Relaxed point defects in CoSi (P213)

Each is one defect in a periodic cell, named by the atoms that it adds and removes. Nearby atoms may have rearranged, and its site needn't be the most stable one. Unless it was free, the lattice is the bulk crystal's, which may come from another functional.

Pb in place of one Co atom (Co35PbSi36), relaxed in r2SCAN:
72
Lattice="0 -4.3828 -8.7657 -8.7657 0 4.3828 -4.3828 8.7657 0" pbc="T T T"
Co -4.841 2.676 -7.073
Si -2.595 -2.603 -6.985
Si -4.801 -3.937 -6.158
Si -4.781 0.415 -6.153
Co -6.992 -0.417 -6.144
Co -2.633 -0.447 -6.139
Co -7.03 3.94 -6.106
Si -4.848 4.737 -5.902
Si -8.405 -1.519 -4.855
Co -6.155 -2.628 -4.799
Co -1.766 -2.615 -4.812
Si -3.978 -1.762 -4.808
Co -10.481 1.736 -4.826
Co -6.099 1.753 -4.835
Si -8.307 2.591 -4.8
Si -3.943 2.593 -4.797
Pb -8.37 -3.982 -3.985
Si -6.16 -0.381 -3.959
Si -1.807 -0.436 -4.02
Si -10.288 3.914 -4.019
Si -10.54 -0.418 -3.944
Co -8.32 0.498 -3.909
Co -3.931 0.459 -3.942
Si -6.177 3.959 -3.93
Co -3.905 4.808 -3.882
Co -8.271 4.86 -3.942
Co -4.8 -1.709 -2.65
Co -4.826 6.993 -2.66
Co -9.181 -1.773 -2.633
Si -11.359 1.791 -2.604
Si -6.969 1.785 -2.586
Si -2.634 1.814 -2.614
Co -9.181 2.623 -2.609
Co -4.828 2.635 -2.641
Si -6.983 6.169 -2.593
Si -6.872 -2.49 -2.493
Co -2.67 -0.435 -1.772
Si -9.183 0.413 -1.777
Si -4.8 0.435 -1.786
Co -11.393 3.961 -1.767
Si -4.824 4.739 -1.783
Si -9.158 4.804 -1.782
Co -7.021 -0.414 -1.715
Co -7.024 3.933 -1.733
Co -2.637 3.929 -1.715
Si -3.951 6.691 -0.556
Co -1.709 1.7 -0.466
Si -8.337 -1.792 -0.401
Co -10.504 1.746 -0.446
Co -6.121 1.752 -0.441
Si -8.345 2.612 -0.41
Si -3.972 2.602 -0.402
Co -10.486 6.116 -0.409
Co -6.156 6.097 -0.443
Si -8.391 6.966 -0.439
Si -6.165 -0.396 0.429
Co -8.291 0.459 0.403
Si -10.535 3.961 0.415
Si -6.168 3.955 0.416
Si -6.455 8.205 0.429
Co -3.986 0.485 0.459
Co -8.313 4.832 0.451
Co -3.926 4.776 0.486
Co -9.213 2.662 1.735
Co -9.206 7.053 1.744
Si -6.991 1.786 1.792
Co -4.839 2.643 1.757
Si -6.985 6.139 1.802
Si -11.334 6.162 1.765
Si -9.335 0.43 2.311
Si -9.183 4.838 2.573
Co -11.453 8.305 2.682

Pb in place of one Si atom (Co36PbSi35), relaxed in r2SCAN:
72
Lattice="0 -4.3828 -8.7657 -8.7657 0 4.3828 -4.3828 8.7657 0" pbc="T T T"
Si -2.623 -2.603 -6.981
Co -4.85 2.625 -7.04
Si -4.779 -3.983 -6.176
Si -4.788 0.416 -6.17
Si -4.849 4.733 -6.16
Co -7.021 -0.459 -6.108
Co -2.656 -0.444 -6.108
Co -7.04 3.92 -6.113
Co -6.071 -2.658 -4.951
Co -1.729 -2.647 -4.845
Si -8.414 -1.774 -4.848
Si -3.957 -1.782 -4.805
Co -10.496 1.72 -4.848
Co -6.117 1.757 -4.844
Si -8.349 2.595 -4.784
Si -3.982 2.594 -4.784
Co -8.385 -4.004 -4.002
Si -10.565 -0.403 -3.988
Si -1.785 -0.406 -3.967
Si -6.108 -0.344 -3.991
Si -10.539 3.915 -4.032
Si -6.167 3.98 -3.966
Co -8.299 0.45 -3.925
Co -3.91 0.478 -3.936
Co -8.313 4.839 -3.916
Co -3.927 4.849 -3.939
Co -9.334 -1.691 -2.66
Pb -6.971 -2.589 -2.59
Co -4.697 -1.665 -2.65
Si -11.364 1.757 -2.607
Si -6.982 1.802 -2.603
Si -2.601 1.787 -2.603
Co -9.224 2.654 -2.647
Co -4.833 2.657 -2.649
Si -6.966 6.16 -2.602
Co -4.849 7.024 -2.637
Si -9.186 0.424 -1.783
Si -4.773 0.443 -1.772
Si -4.788 4.794 -1.787
Co -2.637 -0.438 -1.731
Co -7.029 -0.313 -1.665
Co -11.422 3.814 -1.697
Co -7.008 3.92 -1.733
Co -2.651 3.928 -1.742
Si -9.108 4.773 -1.727
Co -1.757 1.731 -0.466
Co -6.119 6.106 -0.455
Co -10.486 1.728 -0.448
Co -6.103 1.757 -0.437
Si -8.347 2.602 -0.407
Si -3.967 2.608 -0.413
Si -8.323 6.988 -0.391
Si -3.981 6.968 -0.424
Si -8.375 -1.725 -0.349
Co -10.426 6.117 -0.317
Si -6.151 -0.391 0.437
Si -10.546 3.962 0.42
Si -6.152 3.973 0.413
Co -3.926 4.84 0.446
Si -6.176 8.341 0.405
Co -8.321 0.476 0.475
Co -3.919 0.458 0.46
Co -8.285 4.824 0.479
Co -9.227 2.652 1.73
Co -4.824 2.663 1.723
Si -6.983 1.792 1.762
Si -11.368 6.159 1.794
Si -6.98 6.158 1.785
Co -9.198 7.033 1.755
Si -9.191 0.405 2.592
Si -9.168 4.795 2.602
Co -11.42 8.298 2.631
